Relaxed structures: P42/mnm RuO2(110) on Pm-3m BaMoO3(100)

4 cells of RuO2(110) on 5 of BaMoO3(100), with [1-12] along [012]; the film is strained by +2.4% and +0.8% in the plane and −0.8% along its normal. The learned potential PET-MAD placed the film on the substrate, for up to three pairs of terminations. DFT then relaxed up to 6 Å on each side of the interface, with the rest of the substrate held and the rest of the film rigid, and the same atoms of each slab alone.

The strained slab of P42/mnm RuO2(110) alone (64 O and 32 Ru atoms), relaxed in r2SCAN+rVV10:
96
Lattice="4.0299 8.0599 0 -8.0599 4.0299 0 0 0 25.6" pbc="T T F"
O -1.559 2.372 6.966
O -2.567 5.394 6.966
O 3.478 7.409 6.966
O -3.574 8.417 6.966
Ru -1.058 0.86 8.013
Ru -2.065 3.883 8.013
Ru -3.073 6.905 8.013
Ru -4.08 9.928 8.013
O -3.947 3.253 8.066
O -0.182 4.508 8.068
O 2.098 5.268 8.066
O -7.234 5.516 8.068
O -4.955 6.276 8.066
O -1.19 7.531 8.068
O 1.09 8.291 8.066
O -2.197 10.553 8.068
Ru 1.461 3.377 8.204
Ru -5.591 4.385 8.204
Ru 0.454 6.399 8.204
Ru -0.554 9.422 8.204
O -1.562 2.371 9.305
O -2.569 5.394 9.305
O 3.476 7.409 9.305
O -3.577 8.416 9.305
O 1.464 3.378 10.057
O -5.589 4.386 10.057
O 0.456 6.401 10.057
O -0.551 9.423 10.057
O 0.106 1.248 11.224
Ru -1.559 2.373 11.219
Ru -5.085 2.875 11.247
O -3.224 3.496 11.226
O -0.901 4.271 11.224
Ru 0.96 4.89 11.247
Ru -2.566 5.395 11.219
Ru -6.092 5.898 11.247
O -4.232 6.519 11.226
O -1.909 7.293 11.224
Ru 3.479 7.41 11.219
Ru -0.047 7.912 11.247
Ru -3.574 8.417 11.219
O 1.813 8.534 11.226
O -5.239 9.541 11.226
O -2.916 10.316 11.224
O 1.464 3.379 12.441
O -5.588 4.386 12.441
O 0.457 6.401 12.441
O -0.55 9.424 12.441
O -1.556 2.373 13.159
O -2.564 5.396 13.159
O 3.481 7.411 13.159
O -3.571 8.418 13.159
Ru -1.052 0.861 14.359
O -3.921 3.264 14.366
Ru 1.468 3.38 14.382
Ru -2.059 3.884 14.359
Ru -5.584 4.387 14.382
O -0.197 4.504 14.37
O 2.124 5.279 14.366
O -7.249 5.512 14.37
O -4.928 6.286 14.366
Ru 0.46 6.402 14.382
Ru -3.067 6.906 14.359
O -1.204 7.527 14.37
O 1.116 8.301 14.366
Ru -0.547 9.425 14.382
Ru -4.074 9.928 14.359
O -2.212 10.549 14.37
O -1.557 2.372 15.552
O -2.564 5.394 15.552
O 3.481 7.409 15.552
O -3.572 8.417 15.552
O 1.472 3.38 16.312
O -5.581 4.387 16.312
O 0.464 6.402 16.312
O -0.543 9.425 16.312
Ru -1.55 2.371 17.418
Ru -2.557 5.394 17.418
Ru 3.488 7.409 17.418
Ru -3.564 8.416 17.418
O 0.092 1.241 17.555
Ru -5.077 2.878 17.588
O -3.193 3.503 17.563
O -0.915 4.263 17.555
Ru 0.968 4.893 17.588
Ru -6.085 5.901 17.588
O -4.2 6.526 17.563
O -1.923 7.286 17.555
Ru -0.04 7.916 17.588
O 1.845 8.541 17.563
O -5.208 9.548 17.563
O -2.93 10.308 17.555
O 1.467 3.38 18.647
O -5.586 4.388 18.647
O 0.459 6.403 18.647
O -0.548 9.425 18.647

The interface (15 Ba, 15 Mo, 109 O and 32 Ru atoms), relaxed in r2SCAN+rVV10:
171
Lattice="4.0299 8.0599 0 -8.0599 4.0299 0 0 0 38.4" pbc="T T F"
O -4.029 2.014 7.223
O 0 2.014 7.223
O -6.043 4.027 7.221
O -2.013 4.027 7.221
O -4.029 6.044 7.223
O 0 6.044 7.223
O -6.043 8.057 7.221
O -2.013 8.057 7.221
O 2.017 8.057 7.221
O -4.029 10.074 7.223
Mo -2.014 2.017 7.308
Mo -6.044 6.047 7.308
Mo -2.014 6.047 7.308
Mo 2.016 6.047 7.308
Mo -2.014 10.077 7.308
O -2.013 2.012 9.241
Ba -4.032 4.029 9.176
Ba -0.002 4.029 9.176
O -6.043 6.042 9.241
O -2.013 6.042 9.241
O 2.017 6.042 9.241
Ba -4.032 8.059 9.176
Ba -0.002 8.059 9.176
Ba 4.028 8.058 9.176
O -2.013 10.072 9.241
O -4.029 2.014 11.258
Mo -2.015 2.015 11.27
O 0.001 2.014 11.258
O -6.042 4.029 11.257
O -2.012 4.029 11.257
Mo -6.045 6.045 11.27
O -4.029 6.044 11.258
Mo -2.015 6.045 11.27
O 0.001 6.044 11.258
Mo 2.015 6.045 11.27
O -6.042 8.059 11.257
O -2.012 8.059 11.257
O 2.018 8.059 11.257
O -4.029 10.074 11.258
Mo -2.015 10.075 11.27
O -2.022 2.017 13.234
Ba -4.038 4.048 13.311
Ba 0.001 4.025 13.283
O -6.033 6.04 13.266
O 2.041 6.032 13.253
O -2.046 6.05 13.256
Ba -4.031 8.058 13.312
Ba -0.007 8.063 13.286
O -2.025 10.077 13.268
Ba -4.026 12.066 13.308
O -0.005 6.041 15.124
O -4.011 2.007 15.236
O -0.023 2.018 15.2
O 1.998 8.046 15.236
Mo -2.016 2.009 15.265
O -6.05 4.027 15.287
O -2.005 4.032 15.261
O 2.004 4.022 15.261
Mo -6.092 6.038 15.328
O -4.027 6.037 15.347
Mo 1.973 6.025 15.312
Mo -1.982 6.059 15.315
O -2.01 8.065 15.264
O -4.044 10.077 15.345
Mo -1.982 10.078 15.334
O -1.978 1.981 17.098
O -1.808 6.05 17.144
O 1.794 6.048 17.133
O -6.22 6.041 17.212
O -1.883 10.076 17.227
Ba -4.029 8.043 17.477
Ba -0.276 3.859 17.732
Ba -4.1 4.269 17.654
Ba 0.236 8.237 17.727
Ba -4.019 11.835 17.671
O -2.452 3.528 19.36
O -3.656 6.442 19.377
O 2.338 8.45 19.365
O -4.532 9.57 19.386
O -0.2 2.569 20.511
O -4.938 4.337 20.473
O 0.068 9.405 20.493
O -3.255 11.669 20.484
Ru -2.079 1.96 20.574
Ru -3.063 4.99 20.612
O -1.225 5.611 20.625
O 1.089 6.364 20.619
Ru 2.929 6.984 20.616
O -5.952 7.406 20.593
Ru -4.1 8.002 20.612
O -2.245 8.598 20.584
Ru -6.592 5.504 20.688
Ru -0.598 7.48 20.749
Ru -1.602 10.502 20.681
Ru 0.46 4.495 20.755
O -2.57 3.458 21.802
O -3.607 6.485 21.819
O 2.43 8.516 21.803
O -4.594 9.517 21.821
O -1.58 10.525 22.547
O 0.4 4.455 22.612
O -6.629 5.473 22.553
O -0.547 7.513 22.607
O -0.929 2.335 23.741
Ru -2.594 3.465 23.731
Ru -6.12 3.968 23.749
O -4.258 4.588 23.729
O -1.937 5.369 23.741
Ru -3.599 6.49 23.741
O 1.788 6.6 23.739
O -5.269 7.611 23.74
O -2.94 8.387 23.74
Ru 2.445 8.505 23.732
Ru -4.61 9.508 23.741
O 0.78 9.634 23.738
O -3.951 11.409 23.731
Ru 0.932 2.953 23.766
Ru -0.075 5.985 23.779
Ru -1.081 9.015 23.763
O 0.429 4.473 24.962
O -6.623 5.48 24.962
O -0.578 7.495 24.962
O -1.586 10.517 24.962
O -2.596 3.465 25.68
O -3.604 6.488 25.68
O 2.441 8.503 25.68
O -4.611 9.51 25.68
Ru -2.092 1.953 26.88
O -0.231 2.574 26.887
O -4.962 4.354 26.891
Ru 0.426 4.471 26.903
Ru -3.1 4.975 26.88
Ru -6.627 5.479 26.903
O -1.239 5.597 26.887
O 1.082 6.369 26.891
Ru 2.945 6.99 26.88
O -5.97 7.377 26.891
Ru -0.582 7.494 26.903
Ru -4.107 7.998 26.88
O -2.246 8.619 26.887
O 0.075 9.392 26.891
Ru -1.589 10.516 26.903
O -3.254 11.642 26.887
O -2.595 3.465 28.073
O -3.602 6.487 28.073
O 2.443 8.502 28.073
O -4.61 9.509 28.073
O 0.423 4.469 28.834
O -6.63 5.477 28.834
O -0.585 7.491 28.834
O -1.592 10.514 28.834
Ru -2.6 3.46 29.939
Ru -3.608 6.482 29.939
Ru 2.437 8.497 29.939
Ru -4.615 9.505 29.939
O -0.957 2.329 30.085
Ru 0.925 2.959 30.109
Ru -6.127 3.967 30.109
O -4.243 4.593 30.076
O -1.965 5.351 30.085
Ru -0.082 5.982 30.109
O 1.802 6.608 30.076
O -5.25 7.615 30.076
O -2.972 8.374 30.085
Ru -1.09 9.004 30.109
O 0.795 9.63 30.076
O -3.98 11.396 30.085
O 0.426 4.472 31.169
O -6.626 5.48 31.169
O -0.581 7.495 31.169
O -1.589 10.517 31.169
